Relaxed crystal structures

CrVW2O8 (C2/m), relaxed in r2SCAN+U:
{"group": "C2/m", "cell": {"a": 9.1, "b": 6.259, "c": 4.551, "beta": 90.88}, "sites": [["Cr", "2a", 0, 0, 0], ["V", "2b", 0, 0.5, 0], ["W", "4f", 0.25, 0.25, 0.5], ["O", "4i", 0.1543, 0, 0.6969], ["O", "4i", 0.3492, 0, 0.3072], ["O", "8j", 0.1008, 0.2457, 0.2012]]}
